Relaxed structures: I-42d AgGaS2(101) on Pm-3m SrTiO3(110)

2 cells of AgGaS2(101) on 3 of SrTiO3(110), with [010] along [1-10]; the film is strained by −0.8% and −3.8% in the plane and +2.8% along its normal. The learned potential PET-MAD placed the film on the substrate, for up to three pairs of terminations. DFT then relaxed up to 6 Å on each side of the interface, with the rest of the substrate held and the rest of the film rigid, and the same atoms of each slab alone.

The interface (20 Ag, 20 Ga, 63 O, 40 S, 21 Sr and 21 Ti atoms), relaxed in r2SCAN+rVV10:
185
Lattice="0 5.5182 0 -11.7059 0 0 0 0 60.48" pbc="T T F"
O -9.752 4.438 7.839
O -5.85 4.438 7.839
O -1.948 4.438 7.839
O -11.704 2.602 8.745
O -7.802 2.602 8.745
O -3.9 2.602 8.745
Sr -11.704 0.075 8.921
Sr -7.802 0.075 8.921
Sr -3.901 0.075 8.921
Ti -9.754 3.034 8.868
Ti -5.852 3.034 8.868
Ti -1.95 3.034 8.868
O -9.754 1.203 10.158
O -5.852 1.203 10.158
O -1.95 1.203 10.158
O -9.755 3.964 10.418
O -5.854 3.964 10.418
O -1.952 3.964 10.418
Ti -9.753 0.065 11.645
Ti -5.851 0.065 11.645
Ti -1.949 0.065 11.645
Sr -11.705 2.793 11.691
Sr -7.803 2.793 11.691
Sr -3.901 2.793 11.691
O -7.804 5.502 11.653
O -3.902 5.502 11.653
O 0 5.502 11.653
O -9.755 1.38 13.038
O -5.853 1.38 13.038
O -1.951 1.38 13.038
O -9.755 4.139 13.038
O -5.853 4.139 13.038
O -1.951 4.139 13.038
Sr -7.804 0 14.417
Sr -3.902 0 14.417
Sr 0 0 14.417
Ti -9.755 2.759 14.417
O -7.804 2.759 14.417
Ti -5.853 2.759 14.417
O -3.902 2.759 14.417
Ti -1.951 2.759 14.417
O 0 2.759 14.417
O -9.755 1.38 15.797
O -5.853 1.38 15.797
O -1.951 1.38 15.797
O -9.755 4.139 15.797
O -5.853 4.139 15.797
O -1.951 4.139 15.797
Ti -9.755 0 17.176
O -7.804 0 17.176
Ti -5.853 0 17.176
O -3.902 0 17.176
Ti -1.951 0 17.176
O 0 0 17.176
Sr -7.804 2.759 17.176
Sr -3.902 2.759 17.176
Sr 0 2.759 17.176
O -9.755 1.38 18.556
O -5.853 1.38 18.556
O -1.951 1.38 18.556
O -9.755 4.139 18.556
O -5.853 4.139 18.556
O -1.951 4.139 18.556
Sr -7.804 0 19.936
Sr -3.902 0 19.936
Sr 0 0 19.936
Ti -9.755 2.759 19.936
O -7.804 2.759 19.936
Ti -5.853 2.759 19.936
O -3.902 2.759 19.936
Ti -1.951 2.759 19.936
O 0 2.759 19.936
O -9.739 4.143 21.247
O -1.98 4.171 21.228
O -5.847 4.175 21.285
O -9.734 1.384 21.359
O -5.862 1.427 21.409
O -1.971 1.406 21.361
Sr -3.857 2.758 22.649
Ti -9.744 0.02 22.737
Ti -5.861 0.019 22.672
Ti -1.933 0.03 22.697
Sr -11.681 2.749 22.658
Sr -7.876 2.749 22.699
O -7.781 5.459 22.711
O -3.932 5.488 22.707
O -0.006 5.489 22.661
O -1.938 3.902 23.835
O -9.797 3.912 23.886
O -5.849 3.973 23.991
O -1.962 1.146 24.186
O -9.736 1.156 24.183
O -5.877 1.161 24.316
Sr -11.701 0.091 25.388
Ti -5.836 2.831 25.351
Ti -1.923 2.998 25.43
Sr -3.878 5.516 25.402
O -7.852 2.622 25.485
O -3.888 2.623 25.457
O -0.004 2.594 25.501
Ti -9.772 3.034 25.534
Sr -7.796 0.044 25.581
O -1.88 4.434 26.378
O -9.788 4.539 26.406
O -5.921 4.002 26.76
S -3.94 0.043 28.317
S -9.804 2.312 28.315
Ga -5.757 4.315 28.587
S -1.798 2.667 29.014
S -7.697 5.42 28.972
Ga -11.624 1.571 29.293
Ga -9.322 4.064 29.71
Ga -3.573 1.519 29.898
S -5.414 2.787 30.232
S -11.254 5.201 30.342
Ag -7.243 1.194 31.07
Ag -1.617 3.942 31.217
S -8.963 2.986 31.729
S -3.184 0.282 31.771
Ag -10.767 1.288 32.223
Ag -4.999 4.096 32.313
S -6.859 0.03 33.254
S -0.943 2.722 33.279
Ga -2.741 1.401 33.662
Ga -8.594 4.16 33.662
S -4.536 2.616 34.327
S -10.389 5.376 34.327
Ga -6.331 1.401 34.99
Ga -0.478 4.16 34.99
S -2.211 0.037 35.399
S -8.063 2.796 35.399
Ag -9.936 1.366 36.294
Ag -4.083 4.125 36.294
S -5.92 0.231 36.901
S -0.067 2.99 36.901
Ag -1.9 1.363 37.509
Ag -7.753 4.122 37.509
S -9.626 0.038 38.403
S -3.773 2.798 38.403
Ga -5.505 1.401 38.812
Ga -11.358 4.16 38.812
S -7.3 2.616 39.478
S -1.447 5.376 39.478
Ga -9.096 1.401 40.141
Ga -3.243 4.16 40.141
S -4.975 0.037 40.549
S -10.828 2.796 40.549
Ag -0.995 1.366 41.444
Ag -6.848 4.125 41.444
S -8.684 0.231 42.052
S -2.831 2.99 42.052
Ag -4.665 1.363 42.66
Ag -10.518 4.122 42.66
S -0.685 0.038 43.554
S -6.538 2.798 43.554
Ga -8.27 1.401 43.963
Ga -2.417 4.16 43.963
S -10.065 2.616 44.628
S -4.212 5.376 44.628
Ga -0.154 1.401 45.291
Ga -6.007 4.16 45.291
S -7.74 0.037 45.7
S -1.887 2.796 45.7
Ag -3.76 1.366 46.595
Ag -9.613 4.125 46.595
S -11.449 0.231 47.202
S -5.596 2.99 47.202
Ag -7.472 1.384 47.789
Ag -1.619 4.143 47.789
S -3.47 0.057 48.727
S -9.323 2.816 48.727
Ga -11.061 1.423 49.1
Ga -5.208 4.182 49.1
S -1.178 2.621 49.76
S -7.031 5.38 49.76
Ga -2.923 1.36 50.548
Ga -8.776 4.119 50.548
S -4.797 2.693 50.79
S -10.65 5.453 50.79
Ag -7.019 1.672 51.455
Ag -1.166 4.431 51.455
Ag -9.766 1.643 52.148
Ag -3.913 4.402 52.148
S -2.469 0.668 52.635
S -8.322 3.427 52.635

The strained slab of I-42d AgGaS2(101) alone (20 Ag, 20 Ga and 40 S atoms), relaxed in r2SCAN+rVV10:
80
Lattice="0 5.5182 0 -11.7059 0 0 0 0 38.4" pbc="T T F"
S -9.957 2.718 6.961
S -4.103 5.477 6.962
S -1.898 2.705 7.764
S -7.751 5.464 7.762
Ga -11.625 1.742 7.958
Ga -5.772 4.501 7.958
Ga -3.561 1.408 8.578
Ga -9.414 4.167 8.577
S -5.417 2.674 9.152
S -11.27 5.434 9.152
Ag -7.367 1.187 9.911
Ag -1.515 3.948 9.912
S -3.155 0.275 10.541
S -9.007 3.034 10.54
Ag -10.824 1.389 11.132
Ag -4.972 4.147 11.132
S -6.884 0.026 12.074
S -1.031 2.785 12.074
Ga -2.785 1.411 12.47
Ga -8.638 4.17 12.47
S -4.58 2.627 13.135
S -10.432 5.386 13.135
Ga -6.375 1.411 13.799
Ga -0.522 4.17 13.799
S -2.254 0.048 14.207
S -8.107 2.807 14.207
Ag -9.98 1.377 15.102
Ag -4.127 4.136 15.102
S -5.963 0.242 15.71
S -0.11 3.001 15.71
Ag -1.944 1.374 16.318
Ag -7.797 4.133 16.318
S -9.67 0.049 17.212
S -3.817 2.808 17.212
Ga -5.549 1.411 17.621
Ga -11.402 4.17 17.621
S -7.344 2.627 18.286
S -1.491 5.386 18.286
Ga -9.14 1.411 18.949
Ga -3.287 4.17 18.949
S -5.019 0.048 19.358
S -10.872 2.807 19.358
Ag -1.039 1.377 20.253
Ag -6.892 4.136 20.253
S -8.728 0.242 20.86
S -2.875 3.001 20.86
Ag -4.709 1.374 21.468
Ag -10.562 4.133 21.468
S -0.729 0.049 22.363
S -6.582 2.808 22.363
Ga -8.314 1.411 22.772
Ga -2.461 4.17 22.772
S -10.109 2.627 23.437
S -4.256 5.386 23.437
Ga -0.198 1.411 24.1
Ga -6.051 4.17 24.1
S -7.783 0.048 24.509
S -1.931 2.807 24.509
Ag -3.803 1.377 25.404
Ag -9.656 4.136 25.404
S -11.493 0.242 26.011
S -5.64 3.001 26.011
Ag -7.516 1.395 26.597
Ag -1.663 4.154 26.597
S -3.514 0.068 27.535
S -9.367 2.827 27.535
Ga -11.105 1.433 27.908
Ga -5.252 4.192 27.908
S -1.222 2.631 28.569
S -7.075 5.391 28.569
Ga -2.967 1.371 29.357
Ga -8.82 4.13 29.357
S -4.841 2.704 29.598
S -10.694 5.463 29.598
Ag -7.062 1.683 30.263
Ag -1.209 4.442 30.263
Ag -9.81 1.654 30.956
Ag -3.957 4.413 30.956
S -2.513 0.679 31.443
S -8.366 3.438 31.443

The interface (20 Ag, 20 Ga, 63 O, 40 S, 21 Sr and 21 Ti atoms), relaxed in r2SCAN+rVV10:
185
Lattice="0 5.5182 0 -11.7059 0 0 0 0 60.48" pbc="T T F"
O -9.752 4.438 7.781
O -5.85 4.438 7.781
O -1.948 4.438 7.781
O -11.704 2.602 8.686
O -7.802 2.602 8.686
O -3.9 2.602 8.686
Ti -9.754 3.034 8.809
Ti -5.852 3.034 8.809
Ti -1.95 3.034 8.809
Sr -11.704 0.075 8.863
Sr -7.802 0.075 8.863
Sr -3.901 0.075 8.863
O -9.754 1.203 10.1
O -5.852 1.203 10.1
O -1.95 1.203 10.1
O -9.755 3.964 10.36
O -5.854 3.964 10.36
O -1.952 3.964 10.36
Ti -9.753 0.065 11.587
Ti -5.851 0.065 11.587
Ti -1.949 0.065 11.587
Sr -11.705 2.793 11.633
Sr -7.803 2.793 11.633
Sr -3.901 2.793 11.633
O -7.804 5.502 11.595
O -3.902 5.502 11.595
O 0 5.502 11.595
O -9.755 1.38 12.98
O -5.853 1.38 12.98
O -1.951 1.38 12.98
O -9.755 4.139 12.98
O -5.853 4.139 12.98
O -1.951 4.139 12.98
Sr -7.804 0 14.359
Sr -3.902 0 14.359
Sr 0 0 14.359
Ti -9.755 2.759 14.359
O -7.804 2.759 14.359
Ti -5.853 2.759 14.359
O -3.902 2.759 14.359
Ti -1.951 2.759 14.359
O 0 2.759 14.359
O -9.755 1.38 15.739
O -5.853 1.38 15.739
O -1.951 1.38 15.739
O -9.755 4.139 15.739
O -5.853 4.139 15.739
O -1.951 4.139 15.739
Ti -9.755 0 17.118
O -7.804 0 17.118
Ti -5.853 0 17.118
O -3.902 0 17.118
Ti -1.951 0 17.118
O 0 0 17.118
Sr -7.804 2.759 17.118
Sr -3.902 2.759 17.118
Sr 0 2.759 17.118
O -9.755 1.38 18.498
O -5.853 1.38 18.498
O -1.951 1.38 18.498
O -9.755 4.139 18.498
O -5.853 4.139 18.498
O -1.951 4.139 18.498
Sr -7.804 0 19.877
Sr -3.902 0 19.877
Sr 0 0 19.877
Ti -9.755 2.759 19.877
O -7.804 2.759 19.877
Ti -5.853 2.759 19.877
O -3.902 2.759 19.877
Ti -1.951 2.759 19.877
O 0 2.759 19.877
O -5.853 4.139 21.203
O -9.762 4.172 21.186
O -1.948 4.161 21.195
O -9.753 1.415 21.338
O -5.86 1.383 21.306
O -1.947 1.407 21.322
Ti -9.753 0.032 22.647
Ti -1.943 0.021 22.632
Sr -3.93 2.748 22.593
Sr -7.768 2.76 22.612
Sr -0.005 2.754 22.59
O -7.814 5.453 22.648
O -3.895 5.483 22.629
O -0.002 5.468 22.628
Ti -5.857 0.029 22.665
O -9.771 3.902 23.811
O -1.971 3.905 23.837
O -5.82 3.91 23.852
O -5.874 1.152 24.138
O -9.767 1.119 24.203
O -1.933 1.117 24.179
Sr -3.869 0.01 25.319
Ti -9.742 2.936 25.321
Ti -1.954 2.888 25.337
Sr -7.798 0.052 25.421
O -3.948 2.519 25.44
O -11.701 2.603 25.437
O -7.8 2.624 25.378
Ti -5.832 2.986 25.438
Sr -0.017 5.511 25.448
O -9.721 4.322 26.441
O -5.793 4.487 26.392
O -2.091 4.195 26.472
Ag -5.559 0.264 28.295
S -6.657 2.397 28.302
S -0.65 0.234 28.361
Ag -10.766 3.877 28.452
Ag -1.955 3.671 28.972
Ag -8.105 0.801 29.508
S -10.107 2.196 30.042
S -4.175 4.674 29.961
Ga -5.97 3.264 30.287
Ga -0.199 0.848 30.427
S -2.039 2.04 31.012
S -7.698 4.578 31.12
Ga -3.744 0.657 31.658
Ga -9.602 3.55 31.773
S -5.475 2.028 32.118
S -11.368 4.924 32.112
Ag -7.379 0.694 33.044
Ag -1.522 3.44 33.033
S -9.234 2.297 33.629
S -3.381 5.057 33.629
Ag -11.067 0.67 34.237
Ag -5.214 3.429 34.237
S -1.234 2.105 35.132
S -7.087 4.864 35.132
Ga -2.966 0.708 35.541
Ga -8.819 3.467 35.541
S -4.761 1.924 36.206
S -10.614 4.683 36.206
Ga -6.557 0.708 36.869
Ga -0.704 3.467 36.869
S -8.289 2.103 37.278
S -2.436 4.862 37.278
Ag -10.162 0.673 38.172
Ag -4.309 3.432 38.172
S -0.292 2.297 38.78
S -6.145 5.057 38.78
Ag -2.126 0.67 39.388
Ag -7.979 3.429 39.388
S -3.999 2.105 40.282
S -9.852 4.864 40.282
Ga -5.731 0.708 40.691
Ga -11.584 3.467 40.691
S -7.526 1.924 41.356
S -1.673 4.683 41.356
Ga -9.321 0.708 42.02
Ga -3.468 3.467 42.02
S -11.054 2.103 42.428
S -5.201 4.862 42.428
Ag -1.22 0.673 43.323
Ag -7.073 3.432 43.323
S -3.057 2.297 43.931
S -8.91 5.057 43.931
Ag -4.891 0.67 44.539
Ag -10.743 3.429 44.539
S -6.763 2.105 45.433
S -0.911 4.864 45.433
Ga -8.495 0.708 45.842
Ga -2.643 3.467 45.842
S -10.29 1.924 46.507
S -4.438 4.683 46.507
Ga -0.38 0.708 47.17
Ga -6.233 3.467 47.17
S -2.112 2.103 47.579
S -7.965 4.862 47.579
Ag -4.029 0.723 48.483
Ag -9.882 3.482 48.483
S -5.866 2.328 49.099
S -0.013 5.087 49.099
Ag -7.532 0.515 49.744
Ag -1.679 3.275 49.744
S -9.482 1.985 50.475
S -3.629 4.744 50.475
Ga -11.326 0.716 51.068
Ga -5.473 3.475 51.068
Ga -3.269 1.053 51.671
Ga -9.122 3.812 51.671
S -1.288 2.006 51.883
S -7.141 4.766 51.883
S -4.93 2.02 52.685
S -10.783 4.779 52.685

The strained slab of I-42d AgGaS2(101) alone (20 Ag, 20 Ga and 40 S atoms), relaxed in r2SCAN+rVV10:
80
Lattice="0 5.5182 0 -11.7059 0 0 0 0 38.4" pbc="T T F"
S -6.543 2.736 6.959
S -0.693 5.495 6.959
Ag -5.084 0.96 7.426
Ag -10.94 3.718 7.426
Ag -7.827 0.975 8.156
Ag -1.973 3.731 8.157
S -10.052 2.011 8.785
S -4.198 4.771 8.786
Ga -0.215 0.674 9.036
Ga -6.067 3.435 9.037
S -1.952 1.927 9.85
S -7.807 4.686 9.846
Ga -3.783 0.729 10.486
Ga -9.635 3.487 10.486
S -5.513 2.132 10.856
S -11.365 4.89 10.856
Ag -7.364 0.707 11.806
Ag -1.508 3.47 11.809
S -9.253 2.296 12.386
S -3.4 5.055 12.386
Ag -11.086 0.669 12.994
Ag -5.233 3.428 12.994
S -1.253 2.103 13.888
S -7.106 4.863 13.888
Ga -2.985 0.706 14.297
Ga -8.838 3.465 14.297
S -4.78 1.922 14.963
S -10.633 4.681 14.963
Ga -6.576 0.706 15.626
Ga -0.723 3.465 15.626
S -8.308 2.102 16.034
S -2.455 4.861 16.034
Ag -10.181 0.672 16.929
Ag -4.328 3.431 16.929
S -0.311 2.296 17.537
S -6.164 5.055 17.537
Ag -2.145 0.669 18.145
Ag -7.998 3.428 18.145
S -4.018 2.103 19.039
S -9.871 4.863 19.039
Ga -5.75 0.706 19.448
Ga -11.603 3.465 19.448
S -7.545 1.922 20.113
S -1.692 4.681 20.113
Ga -9.34 0.706 20.776
Ga -3.487 3.465 20.776
S -11.073 2.102 21.185
S -5.22 4.861 21.185
Ag -1.24 0.672 22.08
Ag -7.092 3.431 22.08
S -3.076 2.296 22.687
S -8.929 5.055 22.687
Ag -4.91 0.669 23.296
Ag -10.762 3.428 23.296
S -6.782 2.103 24.19
S -0.93 4.863 24.19
Ga -8.514 0.706 24.599
Ga -2.662 3.465 24.599
S -10.309 1.922 25.264
S -4.457 4.681 25.264
Ga -0.399 0.706 25.927
Ga -6.252 3.465 25.927
S -2.131 2.102 26.336
S -7.984 4.861 26.336
Ag -4.048 0.722 27.24
Ag -9.9 3.481 27.24
S -5.885 2.326 27.856
S -0.032 5.085 27.856
Ag -7.551 0.514 28.501
Ag -1.698 3.273 28.501
S -9.501 1.984 29.232
S -3.648 4.743 29.232
Ga -11.345 0.714 29.825
Ga -5.492 3.474 29.825
Ga -3.288 1.052 30.428
Ga -9.141 3.811 30.428
S -1.306 2.005 30.64
S -7.16 4.764 30.64
S -4.949 2.019 31.441
S -10.802 4.778 31.441
